Relaxed structures from a DFT study of interstitial C at the asymmetric 64° grain boundary (8 -9 1 12)/(3 2 -5 -18) in hcp Ru

They can include metastable forms and reference structures, such as a clean host or a free molecule. Learned potentials proposed many of the starting structures, and made any amorphous part.

The boundary with its guests taken out again (Ru286), relaxed in r2SCAN:
286
Lattice="10.6408 0 0.0063 1.3638 11.6981 0.0112 0.0144 -5.6422 31.5583" pbc="T T T"
Ru 10.721 4.665 0.042
Ru 2.486 3.448 0.227
Ru 3.679 5.821 0.178
Ru 6.098 4.585 0.381
Ru 4.889 2.227 0.467
Ru 8.492 3.369 0.628
Ru 7.293 1.015 0.7
Ru 10.873 2.147 0.828
Ru 11.052 11.496 0.89
Ru 2.668 0.935 1.061
Ru 2.845 10.295 1.143
Ru 5.227 9.063 1.337
Ru 6.419 11.423 1.272
Ru 8.84 10.201 1.478
Ru 7.621 7.858 1.582
Ru 11.241 9.01 1.685
Ru 10.038 6.626 1.77
Ru 3.011 7.77 1.889
Ru 1.804 5.427 1.986
Ru 4.216 4.189 2.117
Ru 5.399 6.553 2.15
Ru 7.785 5.331 2.334
Ru 6.605 2.961 2.438
Ru 10.223 4.1 2.573
Ru 9.019 1.738 2.652
Ru 0.762 0.548 2.831
Ru 1.954 2.91 2.754
Ru 4.428 1.659 3.037
Ru 4.562 11.03 3.123
Ru 6.775 0.468 3.313
Ru 6.95 9.81 3.307
Ru 10.552 10.888 3.434
Ru 9.344 8.581 3.494
Ru 1.138 7.405 3.634
Ru 2.328 9.727 3.767
Ru 4.699 8.52 3.868
Ru 3.498 6.2 3.981
Ru 7.137 7.243 4.122
Ru 5.945 4.91 4.173
Ru 9.497 6.139 4.249
Ru 8.327 3.728 4.324
Ru 3.647 3.731 4.509
Ru 1.333 4.852 4.55
Ru 2.472 1.254 4.677
Ru 10.745 2.556 4.693
Ru 6.136 2.399 5.015
Ru 8.554 1.066 5.136
Ru 4.857 0.125 5.248
Ru 0.261 0.06 5.348
Ru 8.662 10.491 5.302
Ru 11.044 9.419 5.582
Ru 6.383 9.2 5.7
Ru 4.011 10.406 5.731
Ru 5.227 6.876 5.845
Ru 2.922 8.073 5.828
Ru 11.283 6.947 6.015
Ru 8.954 7.978 6.045
Ru 9.999 4.614 6.147
Ru 7.363 5.23 6.349
Ru 3.932 2.573 6.502
Ru 3.118 5.397 6.567
Ru 8.406 2.807 6.772
Ru 1.442 3.339 7.01
Ru 6.777 0.521 7.135
Ru 2.137 0.789 7.079
Ru 0.51 -1.317 7.499
Ru 7.046 7.529 7.54
Ru 6.12 3.111 7.615
Ru 10.412 1.245 7.834
Ru 6.463 10.277 7.848
Ru 0.886 5.734 7.994
Ru 5.415 5.617 8.096
Ru 4.551 8.244 8.075
Ru 10.717 8.478 8.103
Ru 4.479 0.992 8.318
Ru 8.726 -0.733 8.485
Ru 9.819 3.868 8.542
Ru 3.652 3.683 8.714
Ru 9.08 6.404 8.713
Ru 2.718 -0.993 8.841
Ru 7.977 1.89 9.08
Ru 3.101 6.243 9.102
Ru 8.39 9.022 9.183
Ru 1.954 1.703 9.372
Ru 7.359 4.477 9.44
Ru 2.362 8.756 9.519
Ru 6.348 -0.108 9.671
Ru 0.259 -0.326 9.913
Ru 1.363 4.15 9.884
Ru 6.604 7.028 9.951
Ru 5.588 2.491 10.125
Ru 11.244 6.834 10.217
Ru 5.941 9.585 10.308
Ru 10.24 2.201 10.435
Ru 4.904 5.053 10.57
Ru 10.584 9.387 10.57
Ru 3.867 0.479 10.757
Ru 9.532 4.844 10.854
Ru 4.244 7.651 10.944
Ru 8.53 0.232 11.024
Ru 3.224 3.05 11.228
Ru 8.855 7.394 11.219
Ru 2.163 -1.495 11.363
Ru 7.818 2.846 11.492
Ru 2.508 5.657 11.635
Ru 6.799 -1.74 11.67
Ru 1.484 1.065 11.865
Ru 7.143 5.402 11.919
Ru 1.813 8.234 12.042
Ru 6.111 0.847 12.12
Ru 0.776 3.653 12.317
Ru 6.442 7.998 12.356
Ru 10.412 -0.906 12.48
Ru 5.433 3.427 12.586
Ru 10.733 6.244 12.714
Ru 4.397 -1.141 12.761
Ru 9.707 1.666 12.931
Ru 4.731 6.02 13.008
Ru 10.055 8.812 13.125
Ru 3.713 1.433 13.233
Ru 9.028 4.252 13.372
Ru 4.049 8.577 13.431
Ru 7.993 -0.317 13.56
Ru 3.025 4.026 13.669
Ru 8.339 6.835 13.797
Ru 1.996 -0.547 13.865
Ru 7.311 2.26 14.018
Ru 2.33 6.608 14.085
Ru 6.285 -2.292 14.22
Ru 1.307 2.031 14.311
Ru 0.273 -2.522 14.509
Ru 6.619 4.853 14.452
Ru 5.598 0.275 14.656
Ru 11.258 4.623 14.746
Ru 10.226 0.042 14.945
Ru 5.93 7.425 14.879
Ru 4.906 2.859 15.102
Ru 10.564 7.199 15.168
Ru 3.882 -1.702 15.312
Ru 9.54 2.63 15.382
Ru 4.215 5.442 15.541
Ru 8.513 -1.938 15.598
Ru 3.187 0.869 15.745
Ru 8.851 5.215 15.818
Ru 7.823 0.641 16.022
Ru 3.525 8.021 15.965
Ru 2.498 3.454 16.181
Ru 8.156 7.786 16.251
Ru 1.474 -1.115 16.395
Ru 7.132 3.224 16.461
Ru 1.812 6.041 16.618
Ru 6.107 -1.341 16.685
Ru 0.779 1.461 16.818
Ru 6.44 5.809 16.908
Ru 5.419 1.231 17.111
Ru 11.765 8.606 17.054
Ru 10.731 4.053 17.252
Ru 5.752 8.376 17.344
Ru 9.708 -0.524 17.478
Ru 4.726 3.824 17.545
Ru 10.042 6.631 17.698
Ru 3.699 -0.751 17.767
Ru 9.013 2.058 17.894
Ru 4.044 6.401 18.003
Ru 7.989 -2.493 18.132
Ru 3.01 1.832 18.191
Ru 8.324 4.651 18.33
Ru 1.983 -2.728 18.438
Ru 7.307 0.064 18.555
Ru 2.33 4.418 18.632
Ru 1.304 -0.161 18.85
Ru 7.641 7.225 18.802
Ru 6.605 2.657 18.977
Ru 1.626 6.99 19.083
Ru 5.596 -1.914 19.208
Ru 11.262 2.431 19.246
Ru 5.926 5.237 19.443
Ru 10.224 -2.15 19.521
Ru 4.894 0.682 19.644
Ru 10.554 5.019 19.698
Ru 9.529 0.427 19.929
Ru 5.238 7.824 19.894
Ru 4.22 3.238 20.071
Ru 9.875 7.579 20.2
Ru 3.183 -1.31 20.345
Ru 8.814 3.034 20.335
Ru 3.507 5.852 20.539
Ru 7.794 -1.567 20.62
Ru 2.505 1.24 20.709
Ru 8.171 5.605 20.806
Ru 1.454 -3.303 20.993
Ru 7.134 1.031 20.993
Ru 1.798 3.883 21.128
Ru 6.096 -3.501 21.256
Ru 0.794 -0.751 21.347
Ru 6.449 3.593 21.438
Ru 5.433 -0.944 21.612
Ru 10.675 1.933 21.68
Ru 11.779 6.41 21.65
Ru 5.69 6.192 21.892
Ru 9.675 -2.672 22.045
Ru 4.679 1.607 22.123
Ru 10.084 4.381 22.191
Ru 3.648 -2.938 22.381
Ru 8.937 -0.159 22.461
Ru 4.06 4.194 22.483
Ru 9.319 7.077 22.722
Ru 2.958 -0.32 22.85
Ru 8.386 2.401 22.849
Ru 2.218 2.216 23.021
Ru 3.312 6.817 23.078
Ru 7.559 5.092 23.245
Ru 1.321 -2.395 23.461
Ru 7.486 -2.161 23.489
Ru 6.623 0.467 23.467
Ru 11.152 0.35 23.569
Ru 5.575 -4.193 23.715
Ru 1.625 4.839 23.729
Ru 5.917 2.973 23.948
Ru 4.991 -1.445 24.023
Ru 10.164 -4.297 24.053
Ru 5.261 5.563 24.428
Ru 9.901 5.295 24.485
Ru 10.595 2.745 24.553
Ru 3.631 3.277 24.791
Ru 8.919 0.687 24.997
Ru 8.105 3.51 25.061
Ru 4.674 0.854 25.214
Ru 2.038 1.47 25.416
Ru 3.084 -1.894 25.519
Ru 0.754 -0.863 25.548
Ru 9.115 -1.989 25.735
Ru 6.81 -0.792 25.719
Ru 8.027 -4.322 25.832
Ru 5.655 -3.116 25.863
Ru 0.993 -3.335 25.981
Ru 11.777 6.024 26.215
Ru 3.376 -4.408 26.261
Ru 7.181 5.959 26.315
Ru 3.484 5.018 26.427
Ru 5.901 3.685 26.548
Ru 1.292 3.528 26.871
Ru 9.566 4.83 26.886
Ru 10.704 1.232 27.013
Ru 8.391 2.352 27.055
Ru 3.711 2.356 27.239
Ru 2.541 -0.055 27.314
Ru 4.901 -1.159 27.441
Ru 6.093 1.174 27.39
Ru 8.54 -0.116 27.582
Ru 7.338 -2.436 27.695
Ru 9.71 -3.643 27.797
Ru 10.899 -1.321 27.929
Ru 1.486 -4.804 28.129
Ru 2.693 -2.497 28.069
Ru 5.087 -3.726 28.256
Ru 5.262 5.616 28.25
Ru 7.476 -4.947 28.44
Ru 7.61 4.425 28.526
Ru 11.276 5.536 28.732
Ru 10.083 3.174 28.809
Ru 3.019 4.346 28.911
Ru 1.814 1.984 28.99
Ru 5.432 3.123 29.126
Ru 4.252 0.753 29.229
Ru 6.638 -0.469 29.414
Ru 7.821 1.895 29.446
Ru 10.233 0.657 29.577
Ru 9.027 -1.686 29.674
Ru 1.999 -0.542 29.794
Ru 0.796 -2.926 29.879
Ru 4.416 -1.774 29.981
Ru 3.198 -4.117 30.085
Ru 6.81 -2.98 30.227
Ru 5.618 -5.339 30.292
Ru 9.193 -4.211 30.42
Ru 9.37 5.149 30.503
Ru 0.986 -5.412 30.673
Ru 1.164 3.937 30.736
Ru 3.545 2.715 30.936
Ru 4.744 5.069 30.863
Ru 7.149 3.857 31.096
Ru 5.94 1.499 31.182
Ru 9.552 2.636 31.337
Ru 8.358 0.263 31.385
Ru 1.317 1.419 31.521
